Relaxed point defects in SrCaU2O8 (R-3m)

Each is one defect in a periodic cell, named by the atoms that it adds and removes. Nearby atoms may have rearranged, and its site needn't be the most stable one. Unless it was free, the lattice is the bulk crystal's, which may come from another functional.

Lu in place of one Ca atom (Ca15LuO128Sr16U32, charge +1), relaxed in r2SCAN:
192
Lattice="7.7951 -4.5005 -12.0576 0 9.001 -12.0576 7.7951 4.5005 12.0576" pbc="T T T"
O 7.795 4.5 -21.5
U 7.795 2.249 -21.006
U 5.845 5.626 -21.006
U 9.745 5.626 -21.006
O 7.795 2.25 -19.045
O 5.846 5.626 -19.045
O 9.744 5.626 -19.045
Ca 5.848 3.376 -18.084
Ca 9.742 3.376 -18.084
Ca 7.795 6.749 -18.084
O 7.795 4.5 -17.124
O 7.795 0 -15.67
O 5.844 3.374 -15.668
O 9.746 3.374 -15.668
O 11.692 6.75 -15.67
O 3.898 6.75 -15.67
O 7.795 6.753 -15.668
U 7.795 4.5 -15.161
O 7.795 2.25 -14.669
O 5.846 5.626 -14.669
O 9.744 5.626 -14.669
O 7.795 -2.246 -13.193
O 5.844 1.127 -13.192
O 9.745 1.127 -13.192
O 3.899 4.498 -13.192
O 7.795 4.5 -13.188
O 11.691 4.498 -13.192
O 1.953 7.874 -13.193
O 5.849 7.876 -13.192
O 9.741 7.876 -13.192
O 13.637 7.873 -13.193
Sr 5.845 -1.123 -12.057
Sr 3.898 2.25 -12.057
Sr 7.795 2.252 -12.06
Sr 1.95 5.623 -12.057
Sr 5.848 5.624 -12.06
Sr 9.742 5.624 -12.061
O 7.795 0.01 -10.916
O 5.845 3.374 -10.918
O 9.745 3.374 -10.918
O 3.907 6.745 -10.916
O 11.684 6.745 -10.916
O 7.796 6.752 -10.918
O 5.848 -1.114 -9.438
O 9.743 -1.114 -9.438
O 3.907 2.255 -9.439
O 7.795 2.28 -9.439
O 11.684 2.256 -9.439
O 1.96 5.621 -9.438
O 5.873 5.611 -9.439
O 9.719 5.61 -9.439
O 13.631 5.62 -9.438
O 3.907 8.994 -9.438
O 7.795 8.99 -9.439
O 11.683 8.994 -9.438
U 3.896 0.001 -8.95
U 11.694 0.001 -8.95
U 1.95 3.374 -8.95
U 7.795 0.003 -8.944
U 5.847 3.375 -8.943
U 9.744 3.376 -8.942
U 13.641 3.374 -8.95
U 3.9 6.749 -8.944
U 7.795 6.75 -8.942
U 11.69 6.749 -8.944
U 5.848 10.126 -8.95
U 9.742 10.126 -8.95
O 7.795 -2.246 -8.442
O 5.852 1.148 -8.431
O 9.738 1.148 -8.431
O 3.921 4.494 -8.431
O 7.795 4.501 -8.357
O 11.67 4.494 -8.43
O 1.952 7.874 -8.442
O 5.863 7.859 -8.43
O 9.727 7.859 -8.431
O 13.638 7.874 -8.442
O 3.899 0.001 -6.988
O 7.795 0.003 -6.983
O 11.69 0.002 -6.988
O 1.951 3.376 -6.988
O 13.639 3.376 -6.988
O 3.9 6.75 -6.983
O 11.69 6.749 -6.983
O 5.846 10.124 -6.988
O 9.743 10.123 -6.988
O 5.909 3.411 -6.938
O 9.681 3.412 -6.937
O 7.795 6.678 -6.937
Ca 3.898 -2.25 -6.028
Ca 5.845 1.123 -6.029
Ca 9.745 1.123 -6.029
Ca 0 4.5 -6.029
Ca 3.895 4.5 -6.029
Lu 7.795 4.501 -6.028
Ca 11.695 4.501 -6.028
Ca 5.845 7.877 -6.028
Ca 9.745 7.877 -6.028
O 5.847 -1.123 -5.069
O 9.744 -1.123 -5.069
O 3.9 2.251 -5.074
O 7.795 2.321 -5.12
O 11.69 2.251 -5.074
O 1.951 5.624 -5.069
O 5.908 5.589 -5.12
O 9.681 5.59 -5.12
O 13.639 5.624 -5.069
O 3.9 8.999 -5.069
O 7.795 8.998 -5.074
O 11.691 8.999 -5.069
O 7.794 4.5 -3.703
O 1.952 1.127 -3.615
O 5.863 1.142 -3.626
O 9.727 1.142 -3.626
O 13.638 1.127 -3.615
O 3.92 4.506 -3.626
O 11.669 4.506 -3.626
O 5.853 7.852 -3.626
O 9.738 7.853 -3.626
O 7.795 11.247 -3.615
U 5.848 -1.126 -3.107
U 9.742 -1.126 -3.107
U 3.9 2.251 -3.113
U 7.795 2.25 -3.115
U 11.69 2.251 -3.113
U 1.949 5.627 -3.107
U 5.846 5.624 -3.115
U 9.743 5.625 -3.114
U 13.641 5.627 -3.107
U 3.896 8.999 -3.107
U 7.795 8.998 -3.113
U 11.694 8.999 -3.107
O 3.907 0.006 -2.619
O 7.795 0.01 -2.618
O 11.683 0.006 -2.619
O 1.959 3.38 -2.619
O 5.872 3.391 -2.618
O 9.717 3.39 -2.619
O 13.63 3.38 -2.619
O 3.906 6.745 -2.618
O 7.796 6.719 -2.618
O 11.683 6.745 -2.618
O 5.847 10.114 -2.619
O 9.743 10.115 -2.619
O 7.795 2.248 -1.139
O 3.906 2.255 -1.141
O 11.683 2.255 -1.142
O 5.845 5.626 -1.139
O 9.745 5.626 -1.139
O 7.795 8.99 -1.141
Sr 0 0 0
Sr 3.901 0 0
Sr 7.795 0 0
Sr 11.69 0 0
Sr 1.95 3.378 0
Sr 5.848 3.376 0.003
Sr 9.742 3.376 0.003
Sr 7.795 6.748 0.003
Sr 3.898 6.751 0
Sr 5.845 10.123 0
O 1.953 1.127 1.136
O 5.849 1.125 1.135
O 9.741 1.124 1.135
O 13.638 1.127 1.136
O 3.899 4.503 1.135
O 7.795 4.5 1.131
O 11.692 4.503 1.135
O 5.845 7.873 1.135
O 9.746 7.873 1.135
O 7.795 11.246 1.136
O 5.846 3.375 2.612
O 9.744 3.375 2.612
O 7.795 6.751 2.612
U 7.795 4.5 3.104
O 7.795 2.248 3.611
O 3.898 2.251 3.612
O 11.692 2.25 3.613
O 5.844 5.627 3.611
O 9.746 5.627 3.611
O 7.795 9 3.613
O 7.795 4.501 5.067
Ca 3.898 2.25 6.029
Ca 7.795 2.252 6.027
Ca 5.848 5.624 6.027
Ca 9.742 5.624 6.027
O 5.846 3.375 6.988
O 9.744 3.375 6.988
O 7.795 6.75 6.988
U 5.845 3.375 8.949
U 9.745 3.375 8.949
U 7.795 6.752 8.949
O 7.795 4.5 9.443

Lu in place of one Ca atom (Ca6LuO56Sr7U14, charge +1), loosely relaxed in HSE06:
84
Lattice="-9.7438 3.3754 0 -1.9488 10.1261 0 -1.9488 -1.1251 -12.0576" pbc="T T T"
O -3.898 0.009 -10.897
O -9.747 3.365 -10.892
O -5.849 3.38 -10.894
O -11.693 6.747 -10.901
O -7.803 6.743 -10.897
O -3.889 6.745 -10.896
O -9.733 10.121 -10.892
O -7.793 2.248 -9.418
O -3.901 2.259 -9.429
O -9.751 5.617 -9.427
O -5.847 5.654 -9.438
O -11.682 8.995 -9.429
O -7.766 8.983 -9.438
O -3.923 8.984 -9.438
U -11.693 6.749 -8.954
U -9.749 3.37 -8.948
U -5.845 3.379 -8.948
U -7.794 6.746 -8.943
U -3.895 6.75 -8.944
U -9.738 10.12 -8.946
U -5.847 10.125 -8.943
O -5.828 1.107 -8.441
O -1.97 1.107 -8.443
O -7.79 4.52 -8.442
O -3.901 4.525 -8.443
O -9.718 7.864 -8.442
O -5.846 7.873 -8.366
O -11.713 11.241 -8.442
O -9.745 3.375 -7.017
O -5.845 3.373 -7.017
O -1.949 3.374 -7.022
O -7.734 6.781 -6.965
O -3.955 6.784 -6.965
O -9.744 10.124 -7.015
O -5.847 10.056 -6.965
Ca -1.95 1.124 -6.034
Ca -7.793 4.497 -6.032
Ca -3.895 4.498 -6.033
Ca -9.743 7.872 -6.033
Lu -5.845 7.875 -6.032
Ca -7.798 11.248 -6.033
Ca -11.691 11.251 -6.033
O -5.844 5.69 -5.1
O -7.737 8.963 -5.101
O -3.956 8.967 -5.102
O -7.795 2.247 -5.044
O -3.899 2.248 -5.049
O -9.742 5.622 -5.049
O -11.692 9.001 -5.05
O -5.847 7.873 -3.702
O -1.952 1.102 -3.624
O -7.773 4.515 -3.622
O -3.915 4.514 -3.623
O -9.722 7.881 -3.624
O -7.79 11.22 -3.622
O -11.718 11.26 -3.623
U -7.795 2.248 -3.113
U -3.897 2.242 -3.118
U -9.738 5.626 -3.118
U -5.844 5.621 -3.122
U -1.954 5.627 -3.119
U -7.797 8.997 -3.122
U -3.897 9.002 -3.123
O -9.736 3.38 -2.636
O -5.843 3.36 -2.638
O -1.949 3.374 -2.648
O -7.768 6.764 -2.626
O -3.926 6.765 -2.627
O -9.754 10.127 -2.636
O -5.844 10.091 -2.627
O -3.894 2.239 -1.173
O -9.74 5.631 -1.173
O -5.846 5.611 -1.169
O -1.959 5.626 -1.174
O -7.802 9.004 -1.169
O -3.889 9.005 -1.168
O -9.742 12.375 -1.166
Sr -5.844 3.37 -0.002
Sr -1.951 3.376 -0.006
Sr -7.793 6.748 -0.002
Sr -3.901 6.755 -0.004
Sr -9.743 10.124 -0.003
Sr -5.843 10.117 -0.004
Sr -1.951 10.125 -0.006

Lu in place of one Ca atom (Ca6LuO56Sr7U14, atomic moments summing to 1 μB), loosely relaxed in HSE06:
84
Lattice="-9.7438 3.3754 0 -1.9488 10.1261 0 -1.9488 -1.1251 -12.0576" pbc="T T T"
O -3.899 0.008 -10.901
O -9.749 3.367 -10.898
O -5.849 3.378 -10.894
O -11.703 6.742 -10.893
O -7.789 6.735 -10.893
O -3.887 6.745 -10.895
O -9.731 10.13 -10.888
O -7.795 2.249 -9.422
O -3.904 2.259 -9.428
O -9.747 5.616 -9.432
O -5.84 5.65 -9.437
O -11.681 8.994 -9.429
O -7.765 8.98 -9.439
O -3.925 8.986 -9.444
U -9.749 3.373 -8.957
U -5.844 3.374 -8.951
U -11.69 6.75 -8.954
U -9.739 10.12 -8.952
U -5.847 10.124 -8.952
U -7.789 6.742 -8.948
U -3.897 6.75 -8.946
O -1.964 1.111 -8.452
O -7.786 4.512 -8.45
O -11.718 11.246 -8.451
O -5.831 1.104 -8.446
O -3.899 4.522 -8.441
O -9.716 7.864 -8.445
O -5.845 7.873 -8.363
O -9.741 3.378 -7.025
O -5.842 3.364 -7.02
O -1.944 3.376 -7.023
O -7.739 6.755 -6.983
O -3.948 6.779 -6.975
O -9.76 10.13 -7.027
O -5.832 10.076 -6.988
Ca -1.945 1.127 -6.035
Ca -7.785 4.49 -6.032
Ca -3.898 4.504 -6.029
Ca -9.719 7.884 -6.019
Lu -5.87 7.888 -6.007
Ca -7.791 11.217 -6.019
Ca -11.71 11.257 -6.034
O -7.716 8.95 -5.177
O -7.798 2.232 -5.056
O -3.895 2.247 -5.052
O -9.728 5.625 -5.063
O -5.848 5.686 -5.112
O -11.696 9.009 -5.053
O -3.97 8.985 -5.125
O -1.925 1.115 -3.653
O -5.791 7.844 -3.7
O -11.752 11.288 -3.653
O -7.77 4.491 -3.647
O -3.918 4.514 -3.636
O -9.782 7.855 -3.614
O -7.789 11.265 -3.608
U -3.893 2.242 -3.11
U -7.799 2.251 -3.112
U -9.74 5.626 -3.12
U -5.841 5.619 -3.116
U -1.961 5.63 -3.109
U -7.792 8.995 -3.107
U -3.893 9.004 -3.126
O -9.731 3.388 -2.629
O -5.84 3.384 -2.62
O -1.979 3.357 -2.625
O -7.764 6.711 -2.639
O -3.904 6.745 -2.605
O -5.776 10.113 -2.634
O -9.823 10.164 -2.647
O -3.908 2.235 -1.158
O -9.745 5.635 -1.168
O -5.841 5.62 -1.154
O -1.953 5.611 -1.156
O -3.876 8.997 -1.16
O -9.739 12.383 -1.158
O -7.801 9.005 -1.084
Sr -0.003 -0.002 -0.017
Sr -5.846 3.377 -0.013
Sr -1.956 3.369 -0.014
Sr -7.791 6.767 -0.022
Sr -3.892 6.753 -0.014
Sr -9.731 10.118 -0.022
Sr -5.85 10.102 -0.021

Rh in place of one Ca atom (Ca6O56RhSr7U14, charge +1, atomic moments summing to 2 μB), loosely relaxed in r2SCAN:
84
Lattice="-9.7438 3.3754 0 -1.9488 10.1261 0 -1.9488 -1.1251 -12.0576" pbc="T T T"
Sr -3.916 8.992 -12.056
O -3.901 0.008 -10.892
O -9.766 3.359 -10.912
O -5.848 3.408 -10.913
O -11.689 6.745 -10.927
O -7.803 6.74 -10.887
O -3.888 6.742 -10.889
O -9.712 10.108 -10.911
O -7.794 2.254 -9.438
O -3.905 2.266 -9.43
O -9.753 5.609 -9.425
O -5.847 5.714 -9.406
O -11.669 8.994 -9.427
O -7.717 8.952 -9.407
O -3.972 8.956 -9.408
U -11.69 6.748 -8.955
U -9.752 3.369 -8.946
U -5.847 3.385 -8.944
U -7.801 6.742 -8.898
U -3.884 6.747 -8.906
U -9.732 10.118 -8.945
U -5.851 10.137 -8.907
O -5.844 1.109 -8.446
O -1.967 1.109 -8.44
O -7.783 4.513 -8.439
O -3.902 4.521 -8.441
O -9.717 7.865 -8.434
O -11.705 11.252 -8.445
O -5.845 7.876 -8.093
O -9.735 3.381 -6.999
O -5.843 3.361 -6.997
O -1.949 3.374 -7.001
O -9.754 10.129 -6.998
O -7.784 6.748 -6.909
O -3.892 6.751 -6.921
O -5.853 10.135 -6.925
Ca -1.953 1.125 -6.034
Ca -7.789 4.497 -6.031
Ca -3.892 4.5 -6.034
Ca -9.742 7.869 -6.031
Rh -5.846 7.873 -6.034
Ca -7.799 11.247 -6.032
Ca -11.693 11.254 -6.034
O -3.907 9 -5.157
O -7.794 2.248 -5.064
O -3.9 2.26 -5.069
O -9.752 5.616 -5.067
O -5.838 5.611 -5.142
O -11.681 8.994 -5.068
O -7.802 8.998 -5.144
O -5.846 7.871 -3.975
O -1.961 1.109 -3.627
O -7.776 4.513 -3.625
O -3.899 4.511 -3.619
O -9.732 7.87 -3.619
O -7.79 11.226 -3.624
O -11.718 11.257 -3.63
U -5.841 5.61 -3.159
U -7.808 9 -3.161
U -3.891 9.006 -3.168
U -7.797 2.249 -3.11
U -3.896 2.236 -3.121
U -9.736 5.626 -3.119
U -1.96 5.629 -3.12
O -7.719 6.791 -2.658
O -3.974 6.795 -2.659
O -5.845 10.032 -2.66
O -9.734 3.387 -2.64
O -5.838 3.355 -2.636
O -1.949 3.368 -2.627
O -9.767 10.128 -2.639
O -3.896 2.212 -1.152
O -9.721 5.637 -1.152
O -5.842 5.613 -1.174
O -1.979 5.639 -1.154
O -7.803 9.005 -1.176
O -3.889 9.006 -1.179
O -9.746 12.377 -1.139
Sr -5.842 3.375 -0.009
Sr -1.953 3.371 0
Sr -7.775 6.755 -0.01
Sr -3.91 6.777 -0.005
Sr -9.743 10.124 -0.004
Sr -5.832 10.094 -0.003

Rh in place of one Ca atom (Ca6O56RhSr7U14, charge +3), loosely relaxed in r2SCAN:
84
Lattice="-9.7438 3.3754 0 -1.9488 10.1261 0 -1.9488 -1.1251 -12.0576" pbc="T T T"
Sr -5.853 5.642 -12.052
Sr -11.684 8.996 -12.054
Sr -7.776 8.976 -12.052
Sr -7.78 2.235 -12.045
Sr -9.731 5.618 -12.047
O -3.891 0.046 -10.898
O -9.747 3.347 -10.869
O -5.849 3.396 -10.87
O -11.69 6.743 -10.891
O -7.824 6.724 -10.895
O -3.857 6.727 -10.895
O -9.706 10.115 -10.868
O -7.786 2.246 -9.35
O -3.904 2.29 -9.378
O -9.765 5.592 -9.379
O -5.845 5.743 -9.441
O -7.678 8.935 -9.442
O -3.997 8.936 -9.445
O -11.645 8.988 -9.382
U -9.751 3.364 -8.917
U -5.837 3.389 -8.916
U -11.687 6.747 -8.934
U -7.773 6.748 -8.917
U -3.902 6.763 -8.921
U -9.722 10.11 -8.917
U -5.847 10.109 -8.923
O -5.794 1.067 -8.4
O -2.01 1.062 -8.402
O -7.765 4.561 -8.396
O -3.909 4.589 -8.4
O -9.652 7.844 -8.4
O -11.755 11.235 -8.4
O -5.841 7.871 -8.153
O -9.737 3.381 -6.973
O -5.83 3.366 -6.972
O -1.943 3.373 -6.993
O -9.745 10.117 -6.973
O -7.575 6.858 -6.832
O -4.1 6.876 -6.833
O -5.849 9.88 -6.837
Ca -1.965 1.102 -6.026
Ca -7.765 4.515 -6.02
Ca -3.897 4.527 -6.025
Ca -9.709 7.863 -6.025
Rh -5.838 7.871 -6.024
Ca -7.782 11.219 -6.021
Ca -11.713 11.257 -6.023
O -5.831 5.859 -5.209
O -7.585 8.872 -5.206
O -4.102 8.887 -5.216
O -7.788 2.244 -5.056
O -3.899 2.253 -5.074
O -9.737 5.613 -5.076
O -11.677 9.002 -5.075
O -5.836 7.872 -3.895
O -1.964 1.058 -3.652
O -3.935 4.55 -3.647
O -7.724 4.553 -3.646
O -9.671 7.882 -3.646
O -7.767 11.163 -3.645
O -11.769 11.273 -3.648
U -7.787 2.247 -3.115
U -3.893 2.229 -3.129
U -9.723 5.627 -3.131
U -5.833 5.634 -3.126
U -1.956 5.634 -3.13
U -7.779 8.984 -3.126
U -3.904 8.997 -3.131
O -5.827 3.333 -2.666
O -9.712 3.398 -2.668
O -1.944 3.371 -2.694
O -9.775 10.131 -2.668
O -7.683 6.807 -2.606
O -3.998 6.808 -2.605
O -5.833 10.001 -2.608
O -3.882 2.221 -1.175
O -9.727 5.646 -1.179
O -1.972 5.63 -1.179
O -7.82 9.016 -1.154
O -3.856 9.019 -1.152
O -9.733 12.376 -1.156
O -5.839 5.574 -1.15
Sr -9.742 3.377 -0.002
Sr -1.95 3.383 -0.003

Rh in place of one Ca atom (Ca6O56RhSr7U14, charge -1), loosely relaxed in r2SCAN:
84
Lattice="-9.7438 3.3754 0 -1.9488 10.1261 0 -1.9488 -1.1251 -12.0576" pbc="T T T"
Sr -3.901 2.253 -12.052
O -3.868 6.749 -10.954
O -7.814 6.758 -10.959
O -3.899 0.004 -10.912
O -9.76 3.371 -10.934
O -5.851 3.368 -10.923
O -11.687 6.75 -10.927
O -9.741 10.131 -10.927
O -7.82 2.267 -9.451
O -9.733 5.624 -9.467
O -5.846 5.641 -9.544
O -11.684 8.99 -9.455
O -3.894 2.275 -9.442
O -7.796 8.986 -9.449
O -3.899 8.986 -9.447
U -9.75 3.366 -8.959
U -11.683 6.749 -8.951
U -7.813 6.738 -8.969
U -3.88 6.737 -8.963
U -9.742 10.123 -8.952
U -3.902 0.025 -8.934
U -5.852 3.396 -8.949
O -5.875 1.136 -8.487
O -1.923 1.133 -8.468
O -7.784 4.516 -8.442
O -3.909 4.526 -8.439
O -9.745 7.86 -8.44
O -5.847 7.877 -8.408
O -11.692 11.233 -8.443
O -5.847 3.341 -6.991
O -9.742 3.371 -6.998
O -1.954 3.37 -6.991
O -9.738 10.125 -6.995
O -5.853 10.251 -7.037
O -7.866 6.759 -6.914
O -3.827 6.768 -6.911
Rh -5.847 6.837 -6.716
Ca -1.969 1.098 -6.018
Ca -7.812 4.482 -6.022
Ca -3.881 4.484 -6.019
Ca -9.732 7.885 -6
Ca -7.78 11.226 -6.023
Ca -11.701 11.259 -6.001
O -7.794 2.246 -5.075
O -3.894 2.256 -5.063
O -9.768 5.616 -5.067
O -5.846 5.613 -5.117
O -11.672 8.998 -5.06
O -7.871 9.053 -5.015
O -3.822 9.052 -5.017
O -1.952 1.156 -3.589
O -7.795 4.504 -3.63
O -3.9 4.512 -3.624
O -9.761 7.855 -3.588
O -11.67 11.242 -3.593
O -7.798 11.299 -3.598
O -5.849 7.858 -3.507
U -7.789 2.259 -3.104
U -3.905 2.271 -3.092
U -9.753 5.62 -3.099
U -1.942 5.625 -3.091
U -5.848 5.667 -3.103
U -7.784 9.002 -3.113
U -3.91 9.002 -3.116
O -9.737 3.381 -2.607
O -5.848 3.412 -2.598
O -1.97 3.389 -2.584
O -7.81 6.726 -2.597
O -3.881 6.736 -2.601
O -9.731 10.127 -2.599
O -5.853 10.158 -2.612
O -3.91 2.265 -1.109
O -9.759 5.622 -1.116
O -5.845 5.638 -1.107
O -1.94 5.628 -1.11
O -7.784 8.997 -1.135
O -3.906 9.007 -1.139
O -9.737 12.385 -1.123
Sr -5.852 3.39 -0.005
Sr -7.797 6.75 -0.014
Sr -3.895 6.76 -0.01
Sr -9.733 10.127 -0.014
Sr -5.845 10.129 -0.007
Sr -1.958 10.118 -0.005

Rh in place of one Ca atom (Ca6O56RhSr7U14, atomic moments summing to 1 μB), loosely relaxed in r2SCAN:
84
Lattice="-9.7438 3.3754 0 -1.9488 10.1261 0 -1.9488 -1.1251 -12.0576" pbc="T T T"
O -3.86 6.744 -10.961
O -7.816 6.759 -10.969
O -3.898 0.014 -10.91
O -9.76 3.369 -10.925
O -5.86 3.376 -10.911
O -11.687 6.751 -10.923
O -9.737 10.138 -10.913
O -9.719 5.637 -9.476
O -5.848 5.67 -9.52
O -11.678 8.994 -9.456
O -7.796 8.963 -9.454
O -3.899 8.957 -9.455
O -7.835 2.273 -9.422
O -3.896 2.295 -9.427
U -3.903 0.04 -8.957
U -9.751 3.368 -8.966
U -5.854 3.404 -8.954
U -11.685 6.749 -8.962
U -7.82 6.743 -8.992
U -3.871 6.741 -8.983
U -9.737 10.124 -8.955
O -5.873 1.132 -8.494
O -1.92 1.125 -8.488
O -7.783 4.548 -8.44
O -3.907 4.565 -8.441
O -9.719 7.844 -8.427
O -5.848 7.89 -8.407
O -11.726 11.209 -8.426
O -5.851 10.245 -7.054
O -9.747 3.363 -7.01
O -5.845 3.362 -7.007
O -1.954 3.365 -7.009
O -9.736 10.118 -7.005
O -7.802 6.743 -6.885
O -3.893 6.747 -6.877
Rh -5.848 6.981 -6.632
Ca -1.964 1.1 -6.012
Ca -7.822 4.461 -6.002
Ca -3.871 4.465 -6.001
Ca -9.724 7.868 -5.987
Ca -11.709 11.24 -5.987
Ca -7.785 11.235 -6.013
O -7.803 2.237 -5.082
O -3.893 2.251 -5.073
O -9.764 5.607 -5.074
O -5.848 5.618 -5.115
O -11.668 8.983 -5.068
O -7.856 9.048 -5.017
O -3.837 9.042 -5.019
O -1.949 1.151 -3.591
O -7.791 4.498 -3.628
O -3.904 4.508 -3.623
O -9.755 7.85 -3.588
O -11.678 11.234 -3.592
O -7.798 11.297 -3.599
O -5.848 7.852 -3.512
U -7.789 2.254 -3.104
U -3.906 2.267 -3.095
U -9.751 5.615 -3.101
U -1.943 5.62 -3.094
U -5.849 5.661 -3.092
U -7.781 8.999 -3.101
U -3.911 8.998 -3.103
O -9.734 3.377 -2.615
O -5.848 3.412 -2.598
O -1.971 3.386 -2.591
O -7.804 6.719 -2.6
O -3.887 6.729 -2.6
O -9.732 10.124 -2.608
O -5.852 10.156 -2.62
O -3.91 2.265 -1.109
O -9.762 5.621 -1.118
O -5.845 5.636 -1.101
O -1.939 5.628 -1.112
O -7.782 8.995 -1.131
O -3.906 9.008 -1.132
O -9.737 12.382 -1.123
Sr -5.855 3.388 -0.01
Sr -1.955 3.384 -0.005
Sr -7.803 6.745 -0.03
Sr -3.894 6.76 -0.024
Sr -9.725 10.125 -0.032
Sr -5.846 10.134 -0.026
Sr -1.954 10.121 -0.024

Rh in place of one Ca atom (Ca6O56RhSr7U14, charge +2, atomic moments summing to 1 μB), loosely relaxed in r2SCAN:
84
Lattice="-9.7438 3.3754 0 -1.9488 10.1261 0 -1.9488 -1.1251 -12.0576" pbc="T T T"
Sr -7.797 2.232 -12.054
O -3.905 0.036 -10.915
O -9.766 3.371 -10.905
O -5.869 3.424 -10.893
O -7.805 6.749 -10.893
O -3.863 6.74 -10.879
O -11.677 6.755 -10.916
O -9.723 10.118 -10.893
O -7.844 2.277 -9.4
O -3.911 2.317 -9.426
O -9.724 5.636 -9.413
O -5.848 5.788 -9.419
O -11.637 8.985 -9.394
O -7.725 8.958 -9.433
O -3.972 8.96 -9.432
U -11.67 6.765 -8.952
U -3.909 0.07 -8.943
U -9.757 3.387 -8.946
U -5.856 3.407 -8.937
U -7.765 6.782 -8.901
U -3.92 6.788 -8.898
U -9.739 10.12 -8.932
O -5.876 1.132 -8.494
O -1.945 1.135 -8.488
O -7.762 4.569 -8.402
O -3.915 4.599 -8.41
O -9.654 7.853 -8.375
O -11.77 11.222 -8.389
O -5.849 7.974 -8.117
O -9.751 3.388 -6.994
O -5.838 3.351 -7.002
O -1.94 3.381 -7.003
O -9.745 10.133 -6.981
O -5.857 10.288 -7.005
O -7.541 6.808 -6.807
O -4.147 6.823 -6.809
Ca -1.964 1.135 -6.059
Ca -5.845 1.125 -6.049
Ca -7.779 4.487 -6.007
Ca -3.898 4.497 -6.016
Ca -9.703 7.866 -6.026
Rh -5.845 7.875 -6.034
Ca -11.733 11.257 -6.039
O -7.546 8.925 -5.255
O -4.15 8.94 -5.259
O -7.804 2.241 -5.063
O -3.905 2.27 -5.063
O -5.835 5.458 -5.06
O -9.736 5.609 -5.071
O -11.69 8.989 -5.083
O -5.841 7.773 -3.95
O -1.981 1.051 -3.664
O -9.667 7.9 -3.676
O -7.776 11.15 -3.655
O -11.782 11.27 -3.691
O -7.799 4.486 -3.577
O -3.866 4.489 -3.57
U -7.772 8.959 -3.168
U -3.927 8.966 -3.164
U -3.887 2.214 -3.128
U -9.731 5.609 -3.119
U -5.835 5.551 -3.123
U -1.953 5.628 -3.132
U -9.765 12.358 -3.114
O -1.898 3.344 -2.665
O -9.764 3.359 -2.653
O -9.799 10.138 -2.672
O -5.832 3.304 -2.64
O -7.72 6.787 -2.634
O -3.966 6.789 -2.632
O -5.844 9.959 -2.646
O -3.874 2.197 -1.172
O -9.72 5.624 -1.161
O -5.837 5.584 -1.151
O -1.967 5.629 -1.172
O -7.828 9.007 -1.187
O -3.887 8.997 -1.173
O -9.758 12.367 -1.15
Sr -1.946 3.388 -0.013
Sr -7.775 6.754 -0.003
Sr -3.9 6.779 -0.006
Sr -9.743 10.124 -0.004
Sr -5.843 10.093 -0.003
Sr -1.967 10.116 -0.006

Rh in place of one Ca atom (Ca6O56RhSr7U14, charge +3), loosely relaxed in HSE06:
84
Lattice="-9.7438 3.3754 0 -1.9488 10.1261 0 -1.9488 -1.1251 -12.0576" pbc="T T T"
Sr -7.782 2.24 -12.051
Sr -3.897 2.252 -12.056
Sr -5.86 5.658 -12.054
Sr -11.685 8.997 -12.053
Sr -7.766 8.962 -12.053
Sr -9.72 5.624 -12.046
O -3.893 0.055 -10.872
O -11.69 6.743 -10.865
O -7.831 6.72 -10.869
O -3.847 6.721 -10.87
O -9.756 3.341 -10.84
O -5.851 3.404 -10.843
O -9.697 10.117 -10.84
O -3.905 2.298 -9.362
O -9.771 5.587 -9.364
O -5.844 5.768 -9.437
O -7.658 8.922 -9.437
O -4.018 8.923 -9.44
O -11.637 8.984 -9.366
O -7.786 2.247 -9.333
U -9.753 3.368 -8.917
U -5.833 3.388 -8.917
U -11.687 6.747 -8.934
U -7.768 6.747 -8.907
U -3.902 6.764 -8.913
U -9.724 10.108 -8.917
U -5.848 10.104 -8.912
O -2.025 1.047 -8.4
O -5.784 1.05 -8.402
O -7.756 4.577 -8.398
O -3.914 4.607 -8.398
O -9.63 7.838 -8.397
O -11.772 11.235 -8.403
O -5.839 7.871 -8.135
O -9.728 3.39 -7.004
O -5.827 3.353 -7.005
O -1.941 3.372 -7.021
O -9.758 10.121 -7.005
O -7.554 6.869 -6.836
O -4.115 6.888 -6.838
O -5.851 9.858 -6.84
Ca -1.984 1.077 -6.025
Ca -7.746 4.542 -6.021
Ca -3.91 4.555 -6.023
Ca -9.678 7.859 -6.021
Rh -5.835 7.871 -6.025
Ca -7.77 11.188 -6.022
Ca -11.744 11.261 -6.023
O -5.828 5.883 -5.206
O -7.569 8.86 -5.204
O -4.122 8.875 -5.213
O -7.789 2.245 -5.026
O -3.903 2.264 -5.043
O -9.747 5.604 -5.044
O -11.667 8.999 -5.043
O -5.837 7.873 -3.914
O -1.972 1.042 -3.649
O -7.708 4.569 -3.647
O -3.946 4.566 -3.645
O -9.654 7.883 -3.643
O -7.765 11.141 -3.646
O -11.792 11.281 -3.649
U -7.787 2.247 -3.113
U -3.897 2.23 -3.13
U -9.721 5.626 -3.131
U -5.832 5.639 -3.134
U -1.955 5.636 -3.13
U -7.776 8.98 -3.137
U -3.91 8.997 -3.14
O -5.826 3.324 -2.685
O -9.704 3.405 -2.682
O -1.945 3.371 -2.712
O -9.784 10.134 -2.682
O -7.66 6.819 -2.61
O -4.02 6.821 -2.61
O -5.833 9.978 -2.614
O -3.882 2.214 -1.204
O -5.837 5.564 -1.175
O -1.982 5.628 -1.207
O -9.717 5.652 -1.207
O -7.828 9.023 -1.18
O -3.848 9.024 -1.178
O -9.732 12.376 -1.182
Sr -1.96 10.119 -0.003
